Relaxed structures from a DFT study of Al on Hf's site paired with one Hf vacancy in Al3Hf (I4/mmm)

They can include metastable forms and reference structures, such as a clean host or a free molecule. Learned potentials proposed many of the starting structures, and made any amorphous part.

A periodic cell (Al82Hf25), relaxed in r2SCAN:
107
Lattice="-11.7659 0 0 0 11.7659 0 5.883 -5.883 -13.2842" pbc="T T T"
Al -3.922 -3.923 -13.257
Al 3.926 -3.914 -13.282
Hf -5.866 -1.962 -13.261
Al -3.919 0.018 -13.265
Al 0.003 0.016 -13.258
Al 3.931 0.004 -13.276
Hf -1.953 1.968 -13.279
Al 0.005 3.926 -13.277
Hf -5.875 5.885 -13.262
Hf 1.965 5.89 -13.257
Al 0.009 -3.927 -13.234
Hf -1.951 -1.964 -13.19
Hf 1.952 -1.953 -13.234
Hf -1.964 5.896 -13.229
Al -5.905 -3.938 -11.061
Al -3.972 -1.905 -11.062
Al 0.027 -1.928 -11.065
Al 3.963 -1.945 -11.055
Al -5.886 0.036 -11.067
Al 2.032 0.033 -11.066
Al -1.995 0.056 -11.063
Al -3.93 1.982 -11.074
Al 0.023 2.001 -11.074
Al 3.933 1.975 -11.072
Al -5.894 3.9 -11.061
Al 1.981 3.912 -11.051
Al -3.937 5.795 -11.051
Al -1.983 -3.98 -11.043
Al 2.016 -3.94 -11.042
Al -1.952 3.899 -11.037
Al 0.018 5.835 -11.039
Al 3.934 5.857 -11.042
Al -2.011 -2.004 -9.142
Al 1.923 -1.9 -8.975
Hf -7.804 -3.911 -8.86
Al -0.007 -3.944 -8.911
Al -5.817 -1.971 -8.85
Hf -7.805 0.006 -8.857
Hf -3.915 0.046 -8.852
Al -1.782 1.813 -8.87
Al 1.825 1.793 -8.855
Al -3.963 7.727 -8.871
Al -5.887 1.971 -8.846
Hf -3.898 3.868 -8.848
Hf 0.026 3.907 -8.836
Hf 3.888 3.882 -8.845
Al -5.88 5.838 -8.833
Al -1.96 5.86 -8.822
Al 1.964 5.901 -8.82
Hf -0.143 -1.814 -6.956
Al -7.821 -1.957 -6.677
Al -3.895 -1.928 -6.702
Al -1.955 3.873 -6.652
Al -3.929 5.797 -6.652
Al 0.015 5.803 -6.653
Al -7.864 5.871 -6.653
Al -5.906 7.822 -6.654
Al -1.99 7.788 -6.701
Al 1.965 7.876 -6.704
Al -5.878 0.021 -6.625
Al 2.065 0.034 -6.625
Al -2.121 0.158 -6.561
Al 0.016 1.946 -6.63
Al -7.834 1.97 -6.627
Al -3.973 2.016 -6.609
Al -5.919 3.917 -6.634
Al 1.98 3.889 -6.632
Al -0.007 7.855 -4.646
Hf -5.856 -1.973 -4.456
Hf -1.97 -1.967 -4.506
Hf 1.924 -1.949 -4.496
Al -0.018 0.017 -4.517
Hf -1.961 5.877 -4.464
Al -3.92 7.823 -4.486
Al -7.857 7.855 -4.463
Al -7.84 -0.007 -4.425
Al -3.933 0.03 -4.405
Hf -9.795 1.961 -4.402
Hf -5.903 1.97 -4.389
Hf -1.968 1.992 -4.389
Al -7.852 3.932 -4.389
Al -3.936 3.925 -4.393
Al 0.011 3.919 -4.424
Hf -5.887 5.893 -4.442
Hf 1.951 5.892 -4.441
Al -9.823 0.003 -2.219
Al -5.883 0.001 -2.198
Al -1.944 0.014 -2.22
Al -7.84 1.954 -2.182
Al -3.934 1.961 -2.186
Al 0.007 1.965 -2.197
Al -9.807 3.93 -2.19
Al -5.888 3.927 -2.184
Al -1.96 3.933 -2.193
Al -7.848 5.901 -2.198
Al -3.926 5.897 -2.206
Al 0.008 5.89 -2.219
Al -9.829 7.847 -2.241
Al -5.881 7.85 -2.217
Al -1.938 7.832 -2.245
Al -7.848 9.804 -2.228
Al -3.915 9.803 -2.227
Al -0.001 9.804 -2.243
Hf -3.914 7.847 0
Hf -0.003 7.855 -0.023
Al -9.803 9.802 -0.035
Al -1.956 9.811 -0.04

A periodic cell (Al82Hf25), relaxed in r2SCAN:
107
Lattice="-11.7659 0 0 0 11.7659 0 5.883 -5.883 -13.2842" pbc="T T T"
Hf -1.967 -5.883 -13.283
Al -3.927 -3.933 -13.253
Al -0.001 -3.918 -13.271
Hf -1.984 -1.972 -13.262
Al -3.924 0.009 -13.267
Al -0.014 -0.007 -13.276
Al 3.925 0.008 -13.255
Hf 1.955 1.952 -13.271
Hf 5.874 1.963 -13.27
Hf -5.881 5.884 -13.258
Hf 1.954 5.883 -13.27
Al 3.914 -3.935 -13.247
Hf -5.89 -1.97 -13.201
Hf 1.975 -1.957 -13.221
Al -5.864 -3.981 -11.078
Al -1.942 -3.946 -11.072
Al 1.896 -3.944 -11.056
Al -0.052 -1.949 -11.057
Al -5.838 0.046 -11.06
Al -1.967 0.028 -11.065
Al -3.911 1.995 -11.062
Al -0.017 1.972 -11.06
Al 3.91 1.993 -11.067
Al -1.945 3.918 -11.068
Al 1.941 3.909 -11.053
Al -3.907 5.797 -11.101
Al 3.9 5.832 -11.062
Al -0.009 5.858 -11.056
Al 3.935 -1.965 -11.041
Al -3.895 -1.928 -11.041
Al 1.901 0.026 -11.042
Al -5.894 3.913 -11.049
Al -5.802 -2.175 -9.008
Al 1.99 -1.969 -8.996
Hf -0.024 -3.917 -8.857
Al -2.058 -2.012 -8.857
Al -7.739 0.02 -8.921
Hf -3.922 0.035 -8.861
Hf -0.064 -0.007 -8.864
Al -1.969 1.999 -8.851
Hf -3.946 3.98 -8.853
Al -6.092 6.012 -8.89
Al 2.084 6.017 -8.862
Al -3.897 7.565 -8.878
Al 1.961 1.905 -8.826
Al -5.874 1.992 -8.832
Hf 0.038 3.931 -8.848
Hf 3.895 3.904 -8.839
Al -1.919 5.847 -8.829
Hf -7.768 -2.052 -6.917
Al -3.934 -1.916 -6.694
Al -0.021 -1.939 -6.679
Al 1.926 0.007 -6.687
Al -7.855 5.883 -6.654
Al -5.768 7.761 -6.653
Al -1.967 0.035 -6.643
Al -5.832 0.079 -6.642
Al -7.857 2.022 -6.635
Al -3.916 2.005 -6.638
Al 0.002 1.969 -6.644
Al -5.888 3.942 -6.649
Al -1.933 3.907 -6.635
Al 1.941 3.933 -6.638
Al -3.891 5.798 -6.61
Al -0.002 5.855 -6.638
Al -1.933 7.828 -6.636
Al 1.845 7.811 -6.627
Al -7.835 0 -4.599
Hf -5.883 -1.97 -4.505
Hf -1.985 -1.966 -4.457
Hf 1.985 -1.952 -4.493
Al -3.925 0.024 -4.457
Al -0.005 0 -4.457
Al -7.846 7.836 -4.523
Al -3.917 7.827 -4.459
Hf -9.802 1.959 -4.432
Hf -5.896 1.979 -4.429
Hf -1.955 1.968 -4.407
Al -7.851 3.936 -4.426
Al -3.918 3.917 -4.382
Al 0.002 3.921 -4.39
Hf -5.869 5.877 -4.435
Hf -1.962 5.885 -4.425
Hf 1.953 5.88 -4.42
Al 0 7.847 -4.436
Al -9.784 0.006 -2.236
Al -5.906 0.014 -2.238
Al -1.968 0.001 -2.213
Al -0.003 1.949 -2.197
Al -7.849 1.96 -2.213
Al -3.922 1.954 -2.196
Al -9.807 3.921 -2.195
Al -5.888 3.921 -2.195
Al -1.961 3.916 -2.184
Al -7.853 5.883 -2.207
Al -3.917 5.888 -2.195
Al -0.003 5.894 -2.192
Al -9.787 7.843 -2.232
Al -5.903 7.834 -2.23
Al -1.965 7.847 -2.209
Al -7.845 9.807 -2.242
Al -3.932 9.808 -2.23
Al 0.001 9.806 -2.23
Hf -7.844 7.85 -0.01
Al -9.806 9.798 -0.05
Al -5.888 9.804 -0.04
Al -1.968 9.807 0.001

A periodic cell (Al82Hf25), relaxed in r2SCAN:
107
Lattice="-11.7659 0 0 0 11.7659 0 5.883 -5.883 -13.2842" pbc="T T T"
Hf -5.888 -1.958 -13.269
Hf 1.966 -1.958 -13.269
Hf -1.961 1.946 -13.275
Hf -5.884 5.872 -13.271
Hf 1.963 5.872 -13.271
Hf -1.961 -1.984 -13.207
Hf -1.961 5.896 -13.223
Al -1.961 -4.022 -11.116
Al -5.936 -3.941 -11.078
Al 2.014 -3.941 -11.078
Al -4.031 -1.9 -11.107
Al 0.109 -1.9 -11.107
Al 3.922 -1.937 -11.052
Al -5.914 0.033 -11.07
Al 1.992 0.034 -11.07
Al -1.961 0.082 -11.095
Al -3.936 1.952 -11.069
Al 0.015 1.952 -11.07
Al 3.922 1.969 -11.084
Al -5.896 3.899 -11.062
Al 1.974 3.899 -11.062
Al -1.961 3.878 -11.038
Al -3.946 5.81 -11.034
Al 0.024 5.81 -11.034
Al 3.922 5.845 -11.047
Al -1.961 -2.008 -9.418
Al -4.022 -3.884 -8.949
Al 0.101 -3.886 -8.949
Al -5.923 -1.936 -8.854
Al 2.001 -1.936 -8.855
Hf 3.922 0.042 -8.86
Hf -3.917 3.862 -8.854
Hf -0.004 3.862 -8.854
Hf -3.901 -0.048 -8.838
Hf -0.021 -0.048 -8.838
Al -5.871 1.943 -8.846
Al -1.961 1.914 -8.767
Al 1.949 1.943 -8.846
Hf -7.844 3.902 -8.844
Al -5.852 5.854 -8.803
Al -1.961 5.905 -8.768
Al 1.93 5.854 -8.803
Hf -7.844 7.823 -8.843
Hf -1.961 8.238 -7.024
Al -7.844 -1.925 -6.663
Al -1.961 3.89 -6.655
Al -3.88 5.899 -6.707
Al -0.042 5.899 -6.707
Al -4.146 -1.845 -6.613
Al 0.224 -1.845 -6.613
Al -1.961 -0.105 -6.595
Al -5.942 0.059 -6.623
Al 2.021 0.059 -6.623
Al -3.916 1.915 -6.615
Al -0.006 1.915 -6.615
Al -7.844 2.009 -6.616
Al -5.859 3.919 -6.636
Al 1.938 3.919 -6.636
Al -7.844 5.839 -6.635
Al -5.946 7.83 -6.632
Al 2.025 7.83 -6.632
Al -3.748 8.066 -4.582
Al -0.174 8.066 -4.583
Al -3.895 3.933 -4.465
Al -0.027 3.933 -4.465
Hf -1.961 5.951 -4.521
Al -3.822 -0.134 -4.374
Al -0.1 -0.135 -4.374
Al -7.844 0.031 -4.386
Hf -1.961 1.928 -4.418
Hf -5.863 1.963 -4.405
Hf 1.941 1.963 -4.405
Al -7.844 3.949 -4.402
Hf -5.826 5.927 -4.447
Hf 1.904 5.927 -4.447
Al -7.844 7.822 -4.384
Hf -9.757 9.807 -4.415
Hf -5.931 9.807 -4.415
Al -9.805 0.017 -2.198
Al -5.883 0.017 -2.198
Al -1.961 0.023 -2.203
Al -7.844 1.981 -2.199
Al -3.926 1.967 -2.215
Al 0.004 1.967 -2.215
Al -9.819 3.931 -2.212
Al -5.869 3.931 -2.212
Al -1.961 3.931 -2.237
Al -7.844 5.883 -2.209
Al -3.918 5.911 -2.244
Al -0.004 5.911 -2.244
Al -9.809 7.83 -2.212
Al -5.879 7.83 -2.212
Al -1.961 7.828 -2.249
Al -7.844 9.803 -2.181
Al -3.978 9.791 -2.216
Al 0.056 9.791 -2.216
Al -1.961 1.956 -0.054
Al -1.961 5.891 -0.066
Al -1.961 9.806 -0.093
Al -9.827 1.953 -0.002
Al -5.861 1.952 -0.002
Al -9.816 5.887 -0.023
Al -5.872 5.887 -0.024
Hf -3.911 7.853 -0.027
Hf -0.011 7.853 -0.027
Al -9.798 9.796 -0.006
Al -5.89 9.796 -0.006

A periodic cell (Al82Hf25), relaxed in r2SCAN:
107
Lattice="-11.7659 0 0 0 11.7659 0 5.883 -5.883 -13.2842" pbc="T T T"
Al -0.001 -3.927 -13.269
Hf 1.948 5.879 -13.27
Hf -1.975 -1.973 -13.235
Hf 1.949 -1.973 -13.247
Al -0.011 3.913 -13.248
Hf -1.964 5.89 -13.244
Al -1.997 -4.009 -11.14
Al -5.94 -3.947 -11.113
Al -4.058 -1.882 -11.136
Al 0.044 -1.93 -11.08
Al -5.915 0.05 -11.079
Al -1.987 0.071 -11.09
Al 0.006 1.942 -11.052
Al -3.942 1.963 -11.081
Al 3.898 1.964 -11.075
Al -5.91 3.902 -11.062
Al 1.952 3.907 -11.055
Al -3.945 5.798 -11.069
Al 3.914 5.847 -11.052
Al 1.999 -3.936 -11.042
Al 3.933 -1.944 -11.043
Al 1.969 0.005 -11.046
Al -1.958 3.893 -11.046
Al -0.01 5.847 -11.006
Al -2.107 -2.017 -9.387
Al -4.067 7.762 -9.031
Hf -7.825 0.009 -8.855
Hf -3.913 0.019 -8.861
Al -5.89 1.966 -8.852
Hf -3.907 3.891 -8.861
Hf 3.878 3.913 -8.853
Hf -7.792 7.828 -8.855
Al -0.107 -3.706 -8.773
Al -5.836 -1.959 -8.795
Al 1.999 -1.98 -8.806
Hf -0.066 -0.103 -8.81
Al -1.952 1.94 -8.794
Al 1.931 1.919 -8.821
Hf -0.008 3.894 -8.843
Al -5.891 5.816 -8.778
Al 1.873 5.95 -8.823
Al -1.955 5.984 -8.685
Hf -2.404 8.542 -6.843
Al -5.878 3.911 -6.653
Al -7.819 5.873 -6.652
Al -3.876 5.874 -6.673
Al -0.062 5.961 -6.688
Al -5.781 7.893 -6.658
Al -7.782 -1.949 -6.645
Al -2.041 -0.081 -6.577
Al -5.829 -0.017 -6.641
Al 2.011 0.014 -6.625
Al -3.919 1.942 -6.633
Al -0.009 1.914 -6.619
Al -7.828 1.961 -6.643
Al -1.946 3.897 -6.641
Al 1.947 3.927 -6.647
Al 2.056 7.846 -6.647
Al 0.109 -1.89 -6.548
Al -0.111 7.956 -4.647
Al -3.907 3.92 -4.455
Al -0.003 3.927 -4.453
Hf -1.959 5.891 -4.481
Hf 1.927 5.925 -4.465
Al -7.82 0.003 -4.415
Al -3.94 0.039 -4.416
Al 0.032 -0.014 -4.419
Hf -1.949 1.949 -4.414
Hf -9.783 1.978 -4.42
Hf -5.897 1.987 -4.418
Al -7.852 3.95 -4.431
Hf -5.86 5.874 -4.441
Al -7.807 7.833 -4.43
Al -3.867 7.868 -4.396
Hf -9.746 9.791 -4.436
Hf -5.854 9.797 -4.441
Al -2.062 -1.853 -4.317
Al 0.027 9.788 -2.257
Al -9.795 0.006 -2.225
Al -5.894 0.012 -2.208
Al -1.966 0.045 -2.201
Al -7.845 1.978 -2.205
Al -3.935 1.971 -2.212
Al 0.015 1.966 -2.227
Al -9.811 3.935 -2.219
Al -5.884 3.926 -2.204
Al -1.96 3.922 -2.227
Al -7.843 5.885 -2.216
Al -3.925 5.88 -2.227
Al -0.001 5.903 -2.247
Al -9.806 7.839 -2.235
Al -5.874 7.829 -2.221
Al -1.959 7.81 -2.238
Al -7.823 9.792 -2.207
Al -3.976 9.81 -2.201
Al -9.827 1.948 -0.023
Al -1.967 1.957 -0.006
Hf -0.004 3.924 0
Al -9.825 5.897 -0.043
Al -5.88 5.88 -0.003
Al -1.971 5.879 -0.032
Hf -7.84 7.829 0
Hf -3.921 7.844 -0.017
Hf -0.028 7.862 -0.046
Al -9.796 9.787 -0.024
Al -1.977 9.808 -0.043
Hf -0.005 11.744 -0.013

A periodic cell (Al82Hf25), relaxed in r2SCAN:
107
Lattice="-11.7659 0 0 0 11.7659 0 5.883 -5.883 -13.2842" pbc="T T T"
Al -3.918 -3.91 -13.274
Al 3.926 -3.902 -13.281
Hf -5.866 -1.944 -13.264
Hf -1.965 -1.946 -13.27
Hf 1.981 -1.939 -13.282
Al -3.904 3.925 -13.272
Al -1.91 -3.964 -11.115
Al -5.92 -3.918 -11.086
Al 1.982 -3.909 -11.06
Al -3.967 -1.894 -11.105
Al 0.04 -1.946 -11.085
Al 3.942 -1.931 -11.052
Al -5.886 0.035 -11.065
Al -1.943 0.038 -11.089
Al 1.971 0.013 -11.065
Al -3.909 1.967 -11.076
Al 0.014 1.966 -11.069
Al 3.921 1.976 -11.08
Al -5.885 3.924 -11.064
Al -1.936 3.929 -11.065
Al 1.962 3.933 -11.075
Al -3.907 5.852 -11.059
Al 0.007 5.885 -11.057
Al 3.93 5.875 -11.059
Al -2.026 -2.023 -9.203
Al -4.058 -3.938 -8.983
Al -5.868 1.968 -8.865
Hf -3.894 3.891 -8.873
Hf -0.003 3.943 -8.861
Hf 3.901 3.913 -8.864
Hf -7.782 -3.906 -8.827
Hf 0.005 -3.874 -8.837
Al -5.837 -1.937 -8.784
Al 2.002 -1.948 -8.835
Hf -7.818 0.016 -8.829
Hf -3.891 0.006 -8.834
Hf -0.027 -0.049 -8.825
Al 1.945 1.95 -8.85
Al -1.937 1.95 -8.823
Al -5.874 5.832 -8.805
Al 1.965 5.911 -8.844
Al -2.014 5.982 -8.703
Al -5.869 3.91 -6.666
Al 1.938 3.958 -6.651
Al -3.889 5.829 -6.686
Al -0.079 5.984 -6.656
Hf -2.367 8.364 -6.708
Al -7.838 -1.94 -6.623
Al 0.131 -1.941 -6.601
Al -2.021 -0.1 -6.578
Al -5.837 0.024 -6.616
Al 1.991 0.039 -6.619
Al -3.892 1.936 -6.631
Al -0.004 1.941 -6.634
Al -7.839 1.984 -6.636
Al -1.929 3.901 -6.646
Al -7.809 5.887 -6.646
Al 2.018 7.829 -6.64
Al -5.772 7.894 -6.631
Al -0.058 7.925 -4.626
Al 0.05 0.013 -4.466
Al -3.894 3.919 -4.469
Al -7.833 3.961 -4.451
Al -0.011 3.961 -4.454
Hf -5.831 5.883 -4.458
Hf -1.982 5.924 -4.467
Al -7.794 7.836 -4.462
Hf -9.742 -1.952 -4.42
Al -5.974 -1.891 -4.393
Al -3.945 -0.01 -4.372
Al -7.838 0.061 -4.428
Hf -9.802 2.02 -4.431
Hf -5.879 2.003 -4.426
Hf -1.937 1.955 -4.423
Hf 1.953 5.91 -4.44
Al -1.931 -1.852 -4.295
Al -3.912 7.979 -4.277
Al -9.794 0.044 -2.236
Al -5.903 0.093 -2.216
Al -1.928 0.077 -2.209
Al -7.852 2.016 -2.218
Al -3.905 2.001 -2.226
Al 0.026 2 -2.227
Al -5.869 3.943 -2.219
Al -1.942 3.942 -2.231
Al -9.804 3.957 -2.216
Al -7.84 5.885 -2.237
Al -3.895 5.887 -2.238
Al 0.014 5.908 -2.244
Al -9.796 7.842 -2.245
Al -5.883 7.809 -2.244
Al -1.919 7.819 -2.223
Al -7.861 9.832 -2.216
Al 0.055 9.817 -2.235
Al -3.932 9.86 -2.22
Hf -11.753 0.014 -0.002
Hf -7.837 0.023 -0.004
Hf -3.913 -0.001 -0.046
Al -5.866 1.983 0
Al -9.798 5.915 -0.016
Al -5.864 5.891 -0.014
Al -1.952 5.904 -0.014
Hf -7.809 7.859 -0.035
Hf -3.918 7.881 -0.048
Hf -0.004 7.867 -0.03
Al -5.885 9.832 -0.015
Al -1.942 9.826 -0.021
